Relaxed crystal structures

LaThTe6 (Amm2), relaxed in vdW-DF3-opt2:
{"group": "Amm2", "cell": {"a": 4.452, "b": 4.45, "c": 25.532}, "sites": [["La", "2a", 0, 0, 0], ["Th", "2b", 0.5, 0, 0.3317], ["Te", "2a", 0, 0, 0.2385], ["Te", "2a", 0, 0, 0.5979], ["Te", "2a", 0, 0, 0.8691], ["Te", "2b", 0.5, 0, 0.0983], ["Te", "2b", 0.5, 0, 0.4601], ["Te", "2b", 0.5, 0, 0.7387]]}

LaThI4 (Pmma), relaxed in vdW-DF3-opt2:
{"group": "Pmma", "cell": {"a": 15.539, "b": 4.062, "c": 7.069}, "sites": [["La", "2e", 0.25, 0, 0.3313], ["Th", "2f", 0.25, 0.5, 0.8348], ["I", "4i", 0.1081, 0, 0.6715], ["I", "4j", 0.1083, 0.5, 0.1616]]}

LaTe (Fm-3m), relaxed in vdW-DF3-opt2:
{"group": "Fm-3m", "cell": {"a": 6.434}, "sites": [["La", "4a", 0, 0, 0], ["Te", "4b", 0.5, 0.5, 0.5]]}

La5Te4I2 (R-3m), relaxed in vdW-DF3-opt2:
{"group": "R-3m", "cell": {"a": 4.507, "c": 66.415}, "sites": [["La", "3a", 0, 0, 0], ["La", "6c", 0, 0, 0.276], ["La", "6c", 0, 0, 0.4455], ["Te", "6c", 0, 0, 0.3618], ["Te", "6c", 0, 0, 0.0851], ["I", "6c", 0, 0, 0.1909]]}

La3Th2Te4I2 (R-3m), relaxed in vdW-DF3-opt2:
{"group": "R-3m", "cell": {"a": 4.467, "c": 65.75}, "sites": [["La", "3a", 0, 0, 0], ["Th", "6c", 0, 0, 0.2765], ["La", "6c", 0, 0, 0.4445], ["Te", "6c", 0, 0, 0.362], ["Te", "6c", 0, 0, 0.0841], ["I", "6c", 0, 0, 0.1913]]}

La5Te4Br2 (R-3m), relaxed in vdW-DF3-opt2:
{"group": "R-3m", "cell": {"a": 4.463, "c": 64.101}, "sites": [["La", "3a", 0, 0, 0], ["La", "6c", 0, 0, 0.2731], ["La", "6c", 0, 0, 0.4512], ["Te", "6c", 0, 0, 0.3632], ["Te", "6c", 0, 0, 0.0895], ["Br", "6c", 0, 0, 0.1885]]}

La4Te3I2 (P-3m1), relaxed in vdW-DF3-opt2:
{"group": "P-3m1", "cell": {"a": 4.516, "c": 18.298}, "sites": [["Te", "1a", 0, 0, 0], ["La", "2d", "1/3", "2/3", 0.1056], ["Te", "2d", "2/3", "1/3", 0.205], ["La", "2c", 0, 0, 0.3021], ["I", "2d", "1/3", "2/3", 0.4119]]}

La3Te2I2 (R-3m), relaxed in vdW-DF3-opt2:
{"group": "R-3m", "cell": {"a": 4.462, "c": 44.329}, "sites": [["La", "3a", 0, 0, 0], ["La", "6c", 0, 0, 0.4179], ["Te", "6c", 0, 0, 0.2904], ["I", "6c", 0, 0, 0.1303]]}

La3Te2I2 (R-3m), relaxed in r2SCAN+rVV10:
{"group": "R-3m", "cell": {"a": 4.504, "c": 44.48}, "sites": [["La", "3a", 0, 0, 0], ["La", "6c", 0, 0, 0.4172], ["Te", "6c", 0, 0, 0.2906], ["I", "6c", 0, 0, 0.1294]]}
